Relaxed structures: TlAu3O6

One point defect at a time was put into TlAu3O6: Tl interstitial; He interstitial. The perfect cell has 30 atoms. Its lattice was held, and the atoms relaxed.

TlAu3O6 (C2/m), relaxed in r2SCAN+D3(BJ):
{"group": "C2/m", "cell": {"a": 10.593, "b": 6.728, "c": 4.081, "beta": 102.4}, "sites": [["Au", "2b", 0, 0.5, 0], ["Au", "4f", 0.25, 0.25, 0.5], ["O", "4i", 0.1507, 0, 0.5357], ["O", "8j", 0.1272, 0.2825, 0.0627], ["Tl", "2a", 0, 0, 0]]}

A neutral Tl interstitial in TlAu3O6 (C2/m), 30-atom cell, relaxed in r2SCAN+D3(BJ):
{"group": "C2", "cell": {"a": 11.903, "b": 6.728, "c": 12.143, "beta": 118.8}, "sites": [["Au", "2a", 0, 0.8358, 0], ["Au", "4c", 0.058, 0.5854, 0.304], ["Au", "4c", 0.0602, 0.0868, 0.3162], ["Au", "4c", 0.2015, 0.3291, 0.6972], ["Au", "4c", 0.2497, 0.0861, 0.9995], ["O", "4c", 0.0353, 0.8342, 0.3883], ["O", "4c", 0.063, 0.0503, 0.936], ["O", "4c", 0.0632, 0.6202, 0.9368], ["O", "4c", 0.0835, 0.3308, 0.233], ["O", "4c", 0.1283, 0.1177, 0.7533], ["O", "4c", 0.1339, 0.5473, 0.76], ["O", "4c", 0.2233, 0.3362, 0.0756], ["O", "4c", 0.2449, 0.051, 0.3769], ["O", "4c", 0.2465, 0.6126, 0.3775], ["Tl", "2a", 0, 0.3337, 0], ["Tl", "2b", 0, 0.5289, 0.5], ["Tl", "4c", 0.1982, 0.8362, 0.704]]}

A neutral Tl interstitial in TlAu3O6 (C2/m), 30-atom cell, relaxed in rVV10:
{"group": "C2", "cell": {"a": 12.14, "b": 6.887, "c": 12.291, "beta": 119.44}, "sites": [["Au", "2b", 0, 0.1704, 0.5], ["Au", "4c", 0.0544, 0.9201, 0.8043], ["Au", "4c", 0.0574, 0.4203, 0.8184], ["Au", "4c", 0.2074, 0.6623, 0.1998], ["Au", "4c", 0.2494, 0.4205, 0.499], ["O", "4c", 0.034, 0.1678, 0.8913], ["O", "4c", 0.0617, 0.3823, 0.4339], ["O", "4c", 0.0625, 0.9571, 0.4354], ["O", "4c", 0.0805, 0.6645, 0.7356], ["O", "4c", 0.1323, 0.4516, 0.2538], ["O", "4c", 0.1391, 0.8796, 0.2624], ["O", "4c", 0.223, 0.6704, 0.5752], ["O", "4c", 0.2421, 0.3813, 0.8786], ["O", "4c", 0.2435, 0.9506, 0.8798], ["Tl", "2a", 0, 0.8447, 0], ["Tl", "2b", 0, 0.6679, 0.5], ["Tl", "4c", 0.1987, 0.1697, 0.198]]}

A neutral Tl interstitial in TlAu3O6 (C2/m), 30-atom cell, relaxed in r2SCAN+rVV10:
{"group": "C2", "cell": {"a": 11.928, "b": 6.728, "c": 12.027, "beta": 118.93}, "sites": [["Au", "2b", 0, 0.1703, 0.5], ["Au", "4c", 0.0559, 0.9202, 0.8048], ["Au", "4c", 0.0584, 0.4205, 0.8179], ["Au", "4c", 0.2061, 0.6627, 0.1997], ["Au", "4c", 0.2496, 0.4207, 0.4992], ["O", "4c", 0.0349, 0.1678, 0.8922], ["O", "4c", 0.0633, 0.3845, 0.4358], ["O", "4c", 0.0637, 0.9549, 0.4369], ["O", "4c", 0.0819, 0.6647, 0.7338], ["O", "4c", 0.13, 0.4497, 0.2522], ["O", "4c", 0.1363, 0.8828, 0.2599], ["O", "4c", 0.2232, 0.6706, 0.5761], ["O", "4c", 0.2426, 0.3838, 0.8775], ["O", "4c", 0.244, 0.9477, 0.8782], ["Tl", "2a", 0, 0.8412, 0], ["Tl", "2b", 0, 0.668, 0.5], ["Tl", "4c", 0.1973, 0.1694, 0.1978]]}

A neutral He interstitial in TlAu3O6 (C2/m), 30-atom cell, relaxed in r2SCAN+D3(BJ):
{"group": "C2", "cell": {"a": 11.903, "b": 6.728, "c": 12.143, "beta": 118.8}, "sites": [["Au", "2a", 0, 0.8333, 0], ["Au", "4c", 0.0812, 0.583, 0.328], ["Au", "4c", 0.0814, 0.0828, 0.3295], ["Au", "4c", 0.1707, 0.3315, 0.6725], ["Au", "4c", 0.25, 0.0832, 0], ["He", "2b", 0, 0.5671, 0.5], ["O", "4c", 0.0599, 0.833, 0.4061], ["O", "4c", 0.0636, 0.0508, 0.9369], ["O", "4c", 0.0637, 0.6157, 0.9371], ["O", "4c", 0.1027, 0.3324, 0.2508], ["O", "4c", 0.1056, 0.115, 0.7349], ["O", "4c", 0.1062, 0.5486, 0.7362], ["O", "4c", 0.2288, 0.3332, 0.078], ["O", "4c", 0.232, 0.1143, 0.6065], ["O", "4c", 0.2326, 0.55, 0.6073], ["Tl", "2a", 0, 0.3331, 0], ["Tl", "4c", 0.1702, 0.8324, 0.6745]]}

A neutral He interstitial in TlAu3O6 (C2/m), 30-atom cell, relaxed in rVV10:
{"group": "C2", "cell": {"a": 12.14, "b": 6.887, "c": 12.291, "beta": 119.44}, "sites": [["Au", "2b", 0, 0.1669, 0.5], ["Au", "4c", 0.0803, 0.9164, 0.8282], ["Au", "4c", 0.0807, 0.4161, 0.8302], ["Au", "4c", 0.1718, 0.6648, 0.1727], ["Au", "4c", 0.25, 0.4168, 0.5], ["He", "2a", 0, 0.8989, 0], ["O", "4c", 0.0602, 0.1662, 0.9071], ["O", "4c", 0.0628, 0.3821, 0.4353], ["O", "4c", 0.0628, 0.9515, 0.4355], ["O", "4c", 0.1014, 0.6656, 0.7516], ["O", "4c", 0.1071, 0.4501, 0.2358], ["O", "4c", 0.1079, 0.88, 0.2376], ["O", "4c", 0.229, 0.6668, 0.5776], ["O", "4c", 0.2321, 0.4502, 0.1048], ["O", "4c", 0.2327, 0.8809, 0.1057], ["Tl", "2b", 0, 0.6666, 0.5], ["Tl", "4c", 0.1705, 0.166, 0.173]]}

A neutral He interstitial in TlAu3O6 (C2/m), 30-atom cell, relaxed in r2SCAN+rVV10:
{"group": "C2", "cell": {"a": 11.928, "b": 6.728, "c": 12.027, "beta": 118.93}, "sites": [["Au", "2b", 0, 0.1668, 0.5], ["Au", "4c", 0.0813, 0.9164, 0.8282], ["Au", "4c", 0.0817, 0.4161, 0.83], ["Au", "4c", 0.1706, 0.6648, 0.1724], ["Au", "4c", 0.25, 0.4167, 0.4999], ["He", "2a", 0, 0.8999, 0], ["O", "4c", 0.0608, 0.1663, 0.9078], ["O", "4c", 0.064, 0.3843, 0.4371], ["O", "4c", 0.0641, 0.9492, 0.4373], ["O", "4c", 0.1024, 0.6657, 0.7502], ["O", "4c", 0.1049, 0.448, 0.2342], ["O", "4c", 0.1056, 0.882, 0.2359], ["O", "4c", 0.2293, 0.6667, 0.579], ["O", "4c", 0.2322, 0.4478, 0.1063], ["O", "4c", 0.2327, 0.8832, 0.1071], ["Tl", "2b", 0, 0.6666, 0.5], ["Tl", "4c", 0.1698, 0.1657, 0.1736]]}
